Relaxed structures from a DFT study of Ti on Al's site in a stack of amorphous Al2O3 between Mo(110) electrodes with 6.2 more O per nm²

They can include metastable forms and reference structures, such as a clean host or a free molecule. Learned potentials proposed many of the starting structures, and made any amorphous part.

A periodic cell (Al65Mo80O113Ti), relaxed in r2SCAN:
259
Lattice="10.3305 0 0 -0.961 10.8722 0 -0.2995 -0.2662 28.168" pbc="T T T"
Mo 1.613 2.45 0.017
Mo 9.376 2.976 0.031
Mo 6.501 3.827 0.024
Mo 4.091 4.519 0.001
Mo 8.803 5.823 0.039
Mo 0.974 7.804 0.001
Mo 6.886 1.11 0.119
Mo 4.254 1.674 0.111
Mo 1.056 5.272 0.11
Mo 3.423 9.93 0.065
Mo 0.823 10.604 0.102
Mo 3.579 7.242 0.186
Mo -0.456 9.561 2.136
Mo 7.265 10.169 2.141
Mo 2.936 0.708 2.228
Mo 7.941 2.015 2.217
Mo 2.671 3.435 2.181
Mo 7.683 4.785 2.194
Mo 2.418 6.146 2.232
Mo -0.23 6.88 2.233
Mo 7.449 7.52 2.18
Mo 4.832 8.168 2.205
Mo 0.287 1.392 2.255
Mo 5.308 2.716 2.26
Mo -0.002 4.076 2.26
Mo 5.061 5.443 2.255
Mo 2.15 8.872 2.284
Mo 4.619 10.823 2.256
Mo 9.399 0.364 4.423
Mo 3.877 4.44 4.447
Mo 6.276 6.485 4.42
Mo 0.98 7.864 4.434
Mo 8.661 8.547 4.447
Mo 6.787 1.042 4.47
Mo 4.131 1.713 4.466
Mo 1.485 2.407 4.46
Mo 9.154 3.108 4.456
Mo 6.532 3.737 4.457
Mo 1.217 5.156 4.462
Mo 8.906 5.812 4.474
Mo 3.627 7.17 4.467
Mo 6.038 9.207 4.468
Mo 3.404 9.874 4.481
Mo 0.744 10.559 4.464
Mo 5.041 5.409 6.613
Mo 7.454 7.537 6.635
Mo 2.945 0.671 6.748
Mo 0.265 1.411 6.658
Mo 7.963 2.027 6.707
Mo 5.346 2.675 6.691
Mo 2.656 3.406 6.65
Mo 0.009 4.116 6.713
Mo 7.687 4.776 6.679
Mo 2.408 6.122 6.661
Mo -0.27 6.862 6.722
Mo 4.827 8.114 6.715
Mo 2.196 8.818 6.722
Mo -0.457 9.558 6.659
Mo 7.202 10.231 6.727
Mo 5.602 -0.063 6.791
Mo 9.614 0.558 8.842
Mo 3.857 4.31 8.837
Mo 8.784 5.932 8.762
Mo 6.127 6.209 8.771
Mo 4.189 1.633 8.874
Mo 1.539 2.357 8.898
Mo 9.181 3.288 8.908
Mo 6.582 3.578 8.91
Mo 1.249 5.189 8.896
Mo 1.032 7.843 8.904
Mo 6.087 8.816 8.933
Mo 8.712 8.831 8.919
Mo 0.904 10.552 8.876
Mo 3.556 7.148 9.038
Mo 3.519 9.709 8.971
Mo 6.849 1.105 9.178
O 7.44 7.357 10.038
O -0.387 4.892 10.12
O 7.192 10.265 10.137
O 2.611 1.181 10.24
O 2.253 3.87 10.241
O 4.543 5.727 10.24
O 5.004 0.342 10.269
O -0.07 2.14 10.273
O 4.554 8.502 10.522
O -0.35 8.616 10.517
O 6.456 4.148 10.947
Ti 0.094 6.668 11.248
O 7.276 1.413 11.45
Al 3.718 0.317 11.603
Al 2.715 3.158 11.776
Al 5.225 5.121 11.811
Al 7.496 7.21 11.815
Al 8.181 -0.07 11.886
Al 7.273 3.042 12.05
Al -0.089 2.077 12.056
O 8.784 6.097 12.101
O 9.913 0.337 12.162
O 3.997 2.003 12.182
O 1.308 10.273 12.176
O 5.854 6.742 12.309
O 7.966 8.836 12.343
Al -0.402 9.562 12.286
Al 4.609 8.139 12.404
O 8.974 3.276 12.519
O 3.633 4.539 12.594
O 0.857 5.394 12.579
O 0.498 7.955 12.598
O 3.08 7.274 12.725
O 3.711 9.918 12.661
O 1.406 2.644 12.868
Al 2.052 8.791 12.922
O 6.066 3.805 13.313
Al 9.558 4.823 13.32
Al 2.427 5.731 13.324
O 6.617 10.547 13.599
Al 4.677 2.643 13.674
O 5.1 8.573 14.147
Al 7.814 9.314 14.081
Al 4.819 10.448 14.106
O -0.784 9.609 14.242
O 5.633 1.359 14.307
O 8.187 5.352 14.411
O 1.84 8.75 14.632
Al 1.724 3.177 14.741
O 0.064 3.999 14.74
O 3.384 2.481 14.877
Al 6.784 4.332 14.911
O 2.221 5.081 14.975
O 7.447 7.936 15.07
O 7.994 3.055 15.435
O -0.128 6.976 15.439
Al 0.22 8.757 15.454
O 5.907 5.843 15.647
Al 8.468 6.593 15.587
Al 5.654 7.702 15.64
O 3.789 10.496 15.637
Al 4.731 1.497 15.989
Al 2.9 9.071 15.979
O 5.573 3.383 16.108
Al 0.856 5.618 16.116
O 0.98 2.308 16.229
Al 9.626 3.171 16.229
O 3.949 7.722 16.369
Al 7.139 2.653 16.932
O 1.407 9.308 16.87
O 6.364 9.129 17.003
O 9.235 9.149 16.994
O 6.204 1.152 17.117
O -0.402 4.731 17.114
Al 5.604 4.96 17.232
O 8.137 6.661 17.31
O 1.763 6.418 17.447
O 3.509 1.389 17.478
O 8.798 2.148 17.592
Al 1.772 1.724 17.676
Al 7.81 8.358 17.666
O 7.153 4.253 17.81
Al 3.612 6.706 17.784
O 3.892 4.829 17.918
Al 5.73 10.512 17.903
Al 0.207 9.605 18.034
O 5.465 6.639 18.118
Al 8.719 5.267 18.48
O 4.218 9.923 18.585
O 1.182 0.353 18.65
Al 4.201 0.51 18.854
O 1.704 3.003 18.93
Al 1.174 6.861 19.076
O 7.59 0.332 19.305
Al 8.503 1.949 19.32
Al 2.991 4.179 19.253
O 2.987 7.6 19.277
O -0.49 6.432 19.457
O 7.597 8.224 19.473
O 0.352 8.637 19.491
Al 6.303 6.878 19.631
O 9.299 3.831 19.698
O 7.504 5.682 19.913
O 2.235 10.37 19.921
O 5.151 1.371 19.979
O 2.071 5.502 20.04
Al 0.461 3.058 20.188
Al 3.431 9.111 20.157
O 9.967 1.455 20.331
O 7.197 2.759 20.283
Al 9.184 7.905 20.391
Al 0.579 10.643 20.466
O 3.83 3.523 20.657
Al 6.512 0.407 20.802
O 4.951 6.65 20.755
Al 7.781 4.315 20.932
Al 5.491 2.82 21.034
Al 3.181 6.557 20.983
O 4.789 9.656 21.167
O -0.861 9.808 21.302
O 2.627 8.103 21.689
Al 9.531 0.497 21.843
O 1.972 0.758 21.833
O 1.131 3.536 21.795
O 6.142 4.402 21.863
O 6.942 10.587 21.948
O 6.063 1.551 22.213
Al 2.915 3.794 22.211
O 9.078 7.529 22.185
O 8.902 4.713 22.287
O 3.471 5.485 22.423
Al 5.342 5.922 22.426
O 8.946 2.118 22.47
Al 5.897 9.211 22.478
O 6.279 7.5 22.684
Al -0.33 3.467 22.831
Al -0.994 9.151 23.139
Al 2.985 0.869 23.215
Al 7.404 1.944 23.234
O 3.659 2.562 23.226
Al 8.932 6.139 23.292
Al 2.216 8.536 23.346
O -0.128 0.12 23.504
O 2.842 10.17 23.672
O 0.515 8.565 23.874
O 5.359 9.234 24.184
O 7.126 3.314 24.311
O 0.042 5.787 24.291
O 5.165 5.913 24.329
O 7.926 8.983 24.338
O 0.164 3.023 24.419
O 7.619 6.139 24.448
O 7.393 0.858 24.616
O 2.518 7.297 24.605
Al 6.603 7.685 24.562
Al 0.48 1.256 24.758
O 2.21 1.296 24.773
O 2.57 4.325 24.869
Al 3.505 5.86 25.038
Al 4.129 10.268 24.961
Al 6.463 4.802 25.055
Al 3.54 2.665 25.164
Al 0.696 7.268 25.213
Al 7.528 10.505 25.244
O 4.851 1.132 25.309
Al 0.831 4.458 25.361
Al 6.304 2.152 25.479
O 5.123 3.572 25.699
O 9.9 0.432 26.012
O 1.189 5.98 26.469
O 6.577 7.742 26.458
O -0.37 8.092 26.46
O 4.117 9.438 26.506
O 7.012 4.996 26.816
O 4.055 5.891 26.762
O 0.338 3.493 26.858
O 6.747 10.414 26.908
O 7.282 2.318 26.954
O 2.966 2.649 26.962
Mo 8.371 7.934 27.885
Mo 5.865 6.369 27.973
Mo 5.666 8.937 27.981
Mo 9.358 0.267 28.085

A periodic cell (Al66Mo80O113), relaxed in r2SCAN:
259
Lattice="10.3305 0 0 -0.961 10.8722 0 -0.2995 -0.2662 28.168" pbc="T T T"
Mo 1.643 2.418 0.007
Mo 9.407 2.93 0.021
Mo 6.538 3.807 0.028
Mo 8.823 5.795 0.028
Mo 6.915 1.087 0.121
Mo 4.283 1.655 0.119
Mo 1.089 5.249 0.103
Mo 3.451 9.891 0.064
Mo 0.863 10.578 0.105
Mo 3.598 7.212 0.192
Mo -0.427 9.528 2.139
Mo 7.299 10.132 2.134
Mo 2.968 0.679 2.216
Mo 7.973 1.984 2.217
Mo 2.707 3.404 2.165
Mo 0.037 4.047 2.247
Mo 7.723 4.753 2.191
Mo 2.466 6.111 2.228
Mo -0.191 6.845 2.231
Mo 7.484 7.486 2.172
Mo 4.872 8.136 2.202
Mo 0.32 1.361 2.257
Mo 5.338 2.687 2.265
Mo 5.093 5.413 2.255
Mo 2.187 8.84 2.286
Mo 4.651 10.795 2.259
Mo 9.435 0.333 4.427
Mo 1.518 2.361 4.449
Mo 1.263 5.097 4.449
Mo 6.322 6.455 4.419
Mo 1.029 7.811 4.423
Mo 8.695 8.504 4.434
Mo 6.827 0.99 4.466
Mo 4.156 1.687 4.467
Mo 9.191 3.071 4.462
Mo 6.571 3.711 4.469
Mo 3.913 4.421 4.469
Mo 8.943 5.785 4.459
Mo 3.674 7.136 4.482
Mo 6.083 9.168 4.468
Mo 3.447 9.841 4.466
Mo 0.784 10.511 4.465
Mo -0.39 9.506 6.622
Mo 2.985 0.634 6.735
Mo 0.306 1.333 6.655
Mo 8.012 1.995 6.718
Mo 5.384 2.664 6.672
Mo 2.689 3.378 6.668
Mo 0.046 4.045 6.66
Mo 7.72 4.743 6.659
Mo 5.087 5.384 6.661
Mo 2.448 6.081 6.72
Mo -0.2 6.754 6.664
Mo 7.529 7.481 6.67
Mo 4.896 8.105 6.715
Mo 2.251 8.795 6.726
Mo 7.299 10.176 6.743
Mo 5.658 -0.058 6.781
Mo 9.175 3.14 8.771
Mo 3.997 4.21 8.846
Mo 9.049 5.72 8.849
Mo 6.264 6.251 8.793
Mo 8.89 8.476 8.837
Mo 9.539 0.2 8.905
Mo 4.159 1.636 8.856
Mo 1.492 2.364 8.877
Mo 1.252 5.197 8.903
Mo 1.096 7.932 8.896
Mo 0.801 10.557 8.91
Mo 6.75 0.994 9.034
Mo 6.662 3.59 8.952
Mo 3.757 7.066 9.043
Mo 6.104 8.919 8.995
Mo 3.58 9.643 8.992
O 7.414 7.546 10.08
O 2.558 1.166 10.203
O 2.266 3.881 10.205
O 4.65 5.667 10.246
O 1.938 9.436 10.222
O 6.93 10.474 10.235
O 4.988 0.386 10.257
O -0.098 2.193 10.275
O 1.867 6.626 10.29
O 4.605 8.485 10.541
O 6.545 4.221 10.966
Al 0.275 6.731 11.382
Al 3.628 0.354 11.571
O 7.192 1.531 11.699
Al 2.717 3.267 11.78
Al 7.577 7.293 11.831
Al 5.291 5.157 11.853
Al 8.085 0.073 11.985
Al -0.106 2.213 12.043
O 8.93 6.196 11.969
O 3.964 2.069 12.13
Al 7.304 3.154 12.121
O 0.395 8.312 12.186
O 9.826 0.503 12.29
O 5.912 6.795 12.326
Al 4.6 8.163 12.41
O 7.984 8.941 12.366
O 9.01 3.433 12.516
O 1.254 10.596 12.536
O 3.638 4.63 12.586
Al -0.411 9.905 12.578
O 3.666 9.944 12.617
O 0.861 5.583 12.657
O 3.042 7.361 12.715
Al 2.001 8.917 12.823
O 1.384 2.794 12.86
O 6.018 3.872 13.319
Al 9.57 4.96 13.318
Al 2.468 5.815 13.355
Al 4.654 2.651 13.639
O 6.55 10.561 13.675
Al 7.739 9.336 14.108
Al 4.743 10.475 14.094
O 5.035 8.597 14.162
O 5.586 1.381 14.316
O 8.126 5.42 14.336
O -0.859 9.674 14.348
O 1.722 8.665 14.545
Al 1.718 3.253 14.729
O 0.055 4.13 14.781
O 3.36 2.522 14.854
Al 6.743 4.376 14.908
O 2.238 5.124 14.984
O 7.394 7.953 15.076
O 7.971 3.116 15.421
O -0.206 6.974 15.414
Al 0.158 8.744 15.488
Al 8.391 6.598 15.59
O 3.677 10.502 15.59
O 5.892 5.872 15.659
Al 5.607 7.732 15.657
Al 2.825 9.038 15.869
Al 4.67 1.51 15.966
O 5.545 3.408 16.102
Al 0.797 5.61 16.084
O 0.948 2.354 16.2
Al 9.594 3.208 16.231
O 3.891 7.727 16.349
O 1.368 9.304 16.818
Al 7.098 2.662 16.907
O 6.325 9.13 17.009
O 9.209 9.135 17.015
O 6.162 1.151 17.081
O -0.45 4.746 17.138
Al 5.567 4.969 17.236
O 8.089 6.665 17.317
O 1.705 6.422 17.426
O 3.469 1.405 17.462
Al 1.731 1.74 17.647
O 8.759 2.154 17.569
Al 7.774 8.363 17.682
O 7.113 4.252 17.814
Al 3.557 6.713 17.767
O 3.85 4.837 17.907
Al 5.687 10.523 17.892
Al 0.204 9.596 18.029
O 5.418 6.652 18.113
Al 8.672 5.264 18.487
O 1.151 0.357 18.614
O 4.181 9.933 18.581
Al 4.157 0.514 18.837
O 1.668 3.003 18.919
Al 1.121 6.845 19.063
Al 2.957 4.179 19.243
O 7.559 0.339 19.287
Al 8.475 1.959 19.306
O 2.949 7.597 19.266
O -0.534 6.401 19.478
O 7.564 8.218 19.483
O 0.324 8.59 19.451
Al 6.263 6.874 19.628
O 9.257 3.807 19.695
O 7.454 5.668 19.912
O 2.176 10.368 19.892
O 5.108 1.365 19.972
O 2.034 5.498 20.027
Al 3.384 9.113 20.144
Al 0.432 3.063 20.185
O 9.959 1.441 20.319
O 7.159 2.745 20.283
Al 9.165 7.898 20.384
Al 1.496 -0.153 20.453
O 3.794 3.52 20.647
Al 6.479 0.401 20.785
O 4.915 6.642 20.751
Al 7.737 4.305 20.934
Al 5.451 2.808 21.036
Al 3.145 6.556 20.969
O 4.755 9.65 21.15
O -0.863 9.813 21.279
O 2.598 8.105 21.677
Al 9.496 0.486 21.832
O 1.972 0.798 21.822
O 1.098 3.539 21.79
O 6.103 4.388 21.863
O 6.916 10.57 21.927
O 6.034 1.531 22.206
Al 2.885 3.792 22.205
O 9.064 7.53 22.179
O 8.869 4.706 22.28
O 3.434 5.484 22.412
Al 5.307 5.913 22.42
O 8.915 2.108 22.456
Al 5.868 9.196 22.457
O 6.259 7.487 22.672
Al -0.364 3.459 22.826
Al -1 9.146 23.129
Al 2.988 0.875 23.205
Al 7.375 1.926 23.227
O 3.656 2.569 23.215
Al 8.917 6.135 23.282
Al 2.203 8.532 23.339
O -0.138 0.116 23.482
O 2.831 10.166 23.66
O 0.504 8.559 23.869
O 5.345 9.221 24.167
O 7.105 3.298 24.302
O 0.03 5.775 24.279
O 5.146 5.892 24.318
O 7.92 8.977 24.329
O 0.143 3.013 24.41
O 7.603 6.131 24.435
Al 6.596 7.681 24.55
O 7.384 0.841 24.612
O 2.51 7.291 24.596
Al 0.475 1.248 24.741
O 2.204 1.296 24.758
O 2.564 4.311 24.865
Al 4.124 10.263 24.948
Al 6.452 4.792 25.049
Al 3.491 5.851 25.039
Al 3.539 2.657 25.156
Al 0.691 7.253 25.202
Al 7.527 10.495 25.242
O 4.846 1.13 25.283
Al 0.823 4.442 25.352
Al 6.301 2.14 25.484
O 5.12 3.563 25.713
O 9.905 0.417 25.996
O 6.585 7.722 26.448
O 1.193 5.962 26.451
O -0.364 8.07 26.457
O 4.132 9.441 26.497
O 7.032 4.97 26.805
O 4.064 5.873 26.756
O 7.3 2.292 26.946
O 0.361 3.468 26.853
O 6.769 10.391 26.911
O 2.985 2.62 26.956
Mo 8.388 7.899 27.877
Mo 5.882 6.341 27.964
Mo 5.679 8.909 27.978
Mo 9.389 0.237 28.077
Mo 3.832 4.215 28.146
Mo 0.696 7.509 28.161
